Relaxed structures: P-4m2 AlInAs2(100) [zincblende (110)] on P4/nmm Bi2OS2(001)

2 cells of AlInAs2(100) on 3 of Bi2OS2(001), with [010] along [100]; the film is strained by +0.5% and −4.6% in the plane and +1.0% along its normal. The learned potential PET-MAD placed the film on the substrate, for up to three pairs of terminations. DFT then relaxed up to 6 Å on each side of the interface, with the rest of the substrate held and the rest of the film rigid, and the same atoms of each slab alone.

The strained slab of P-4m2 AlInAs2(100) [zincblende (110)] alone (12 Al, 24 As and 12 In atoms), relaxed in r2SCAN+rVV10:
48
Lattice="3.9508 0 0 0 11.8525 0 0 0 38.4" pbc="T T F"
As 3.932 5.085 7.428
As 3.932 11.011 7.428
Al 1.957 3.958 8.237
Al 1.957 9.885 8.237
In 3.933 0.531 9.695
In 3.934 6.457 9.695
As 1.958 2.204 9.909
As 1.958 8.13 9.909
As 3.932 4.978 11.892
As 3.932 10.904 11.892
Al 1.957 3.554 11.972
Al 1.957 9.48 11.972
In 3.93 0.566 14.028
As 1.956 2.234 14.03
In 3.93 6.492 14.028
As 1.956 8.161 14.03
Al 1.957 3.533 16.12
As 3.933 4.937 16.119
Al 1.957 9.46 16.12
As 3.933 10.863 16.119
In 3.93 0.566 18.21
As 1.956 2.234 18.212
In 3.93 6.492 18.21
As 1.956 8.161 18.212
Al 1.957 3.533 20.302
As 3.933 4.937 20.301
Al 1.957 9.46 20.302
As 3.933 10.863 20.301
In 3.93 0.566 22.392
As 1.956 2.234 22.393
In 3.93 6.492 22.392
As 1.956 8.161 22.393
Al 1.957 3.533 24.484
As 3.933 4.937 24.483
Al 1.957 9.46 24.484
As 3.933 10.863 24.483
In 3.935 0.585 26.541
In 3.935 6.512 26.541
As 1.96 2.265 26.591
As 1.96 8.191 26.591
As 3.938 4.946 28.646
As 3.938 10.872 28.646
Al 1.963 3.534 28.738
Al 1.963 9.46 28.738
In 3.932 1.016 30.259
In 3.932 6.942 30.259
As 1.958 2.467 30.951
As 1.958 8.393 30.951

The interface (12 Al, 24 As, 24 Bi, 12 In, 12 O and 24 S atoms), relaxed in r2SCAN+rVV10:
108
Lattice="3.9508 0 0 0 11.8525 0 0 0 64" pbc="T T F"
S 0.004 1.98 6.596
S 0.004 5.93 6.596
S 0.004 9.881 6.596
Bi 1.967 0.002 6.939
Bi 1.967 3.952 6.939
Bi 1.967 7.903 6.939
S 1.976 0.002 9.424
S 1.976 3.952 9.424
S 1.976 7.903 9.424
Bi 0 1.975 10.759
Bi 0 5.926 10.759
Bi 0 9.877 10.759
O 0 0 12.014
O 1.975 1.975 12.014
O 0 3.951 12.014
O 1.975 5.926 12.014
O 0 7.902 12.014
O 1.975 9.877 12.014
Bi 1.975 0 13.269
Bi 1.975 3.951 13.269
Bi 1.975 7.902 13.269
S 0 1.975 14.62
S 0 5.926 14.62
S 0 9.877 14.62
Bi 0 1.975 17.124
Bi 0 5.926 17.124
Bi 0 9.877 17.124
S 1.975 0 17.485
S 1.975 3.951 17.485
S 1.975 7.902 17.485
S 0 1.975 20.463
S 0 5.926 20.463
S 0 9.877 20.463
Bi 1.975 0 20.824
Bi 1.975 3.951 20.824
Bi 1.975 7.902 20.824
S 1.975 0 23.328
S 1.975 3.951 23.328
S 1.975 7.902 23.328
Bi 0 1.975 24.679
Bi 0 5.926 24.679
Bi 0 9.877 24.679
O 0 0 25.934
O 1.975 1.975 25.934
O 0 3.951 25.934
O 1.975 5.926 25.934
O 0 7.902 25.934
O 1.975 9.877 25.934
Bi 1.975 0 27.189
Bi 1.975 3.951 27.189
Bi 1.975 7.902 27.189
S 3.949 2.074 28.546
S 3.95 9.775 28.468
S 3.95 5.949 28.651
S 1.971 11.826 30.617
Bi 3.947 1.88 31.026
Bi 3.947 9.948 30.968
Bi 3.947 5.988 31.212
S 1.97 3.838 31.528
S 1.97 7.997 31.811
As 3.942 11.156 33.931
As 3.941 5.483 34.221
In 1.965 3.889 34.289
In 1.966 9.526 34.282
As 1.964 1.949 36.039
Al 3.939 0.507 36.08
As 1.963 7.928 36.304
Al 3.939 6.533 36.37
In 1.961 3.465 38.219
In 1.961 9.541 38.332
As 3.937 11.202 38.273
As 3.937 5.138 38.36
Al 3.936 0.601 40.385
As 1.961 2.004 40.384
Al 3.936 6.527 40.385
As 1.961 7.93 40.384
In 1.958 3.559 42.474
As 3.935 5.228 42.476
In 1.958 9.485 42.474
As 3.935 11.154 42.476
Al 3.936 0.601 44.567
As 1.961 2.004 44.566
Al 3.936 6.527 44.567
As 1.961 7.93 44.566
In 1.958 3.559 46.656
As 3.935 5.228 46.658
In 1.958 9.485 46.656
As 3.935 11.154 46.658
Al 3.936 0.601 48.748
As 1.961 2.004 48.747
Al 3.936 6.527 48.748
As 1.961 7.93 48.747
In 1.958 3.559 50.838
As 3.935 5.228 50.84
In 1.958 9.485 50.838
As 3.935 11.154 50.84
Al 3.937 0.623 52.897
Al 3.937 6.55 52.897
As 1.962 2.04 52.965
As 1.962 7.967 52.965
As 3.941 5.205 54.951
As 3.941 11.132 54.951
In 1.966 3.528 55.161
In 1.966 9.454 55.161
Al 3.933 1.02 56.63
Al 3.933 6.947 56.63
As 1.96 2.145 57.421
As 1.96 8.071 57.421

The strained slab of P-4m2 AlInAs2(100) [zincblende (110)] alone (12 Al, 24 As and 12 In atoms), relaxed in r2SCAN+rVV10:
48
Lattice="3.9508 0 0 0 11.8525 0 0 0 38.4" pbc="T T F"
As 3.926 5.453 7.448
As 3.926 11.379 7.448
In 1.949 4.002 8.139
In 1.949 9.928 8.139
Al 3.931 0.594 9.661
Al 3.931 6.52 9.661
As 1.956 2.006 9.752
As 1.956 7.932 9.752
As 3.929 5.251 11.808
As 3.929 11.177 11.808
In 1.952 3.572 11.857
In 1.952 9.498 11.857
Al 3.926 0.592 13.916
As 1.951 1.996 13.915
Al 3.926 6.519 13.916
As 1.951 7.922 13.915
In 1.948 3.551 16.005
As 3.924 5.22 16.007
In 1.948 9.477 16.005
As 3.924 11.146 16.007
Al 3.926 0.592 18.098
As 1.951 1.996 18.097
Al 3.926 6.519 18.098
As 1.951 7.922 18.097
In 1.948 3.551 20.187
As 3.924 5.22 20.189
In 1.948 9.477 20.187
As 3.924 11.146 20.189
Al 3.926 0.592 22.279
As 1.951 1.996 22.278
Al 3.926 6.519 22.279
As 1.951 7.922 22.278
In 1.948 3.551 24.369
As 3.924 5.22 24.371
In 1.948 9.477 24.369
As 3.924 11.146 24.371
Al 3.926 0.615 26.428
Al 3.926 6.541 26.428
As 1.951 2.032 26.496
As 1.951 7.958 26.496
As 3.93 5.197 28.482
As 3.93 11.123 28.482
In 1.956 3.52 28.692
In 1.956 9.446 28.692
Al 3.923 1.012 30.162
Al 3.923 6.939 30.162
As 1.949 2.137 30.952
As 1.949 8.063 30.952
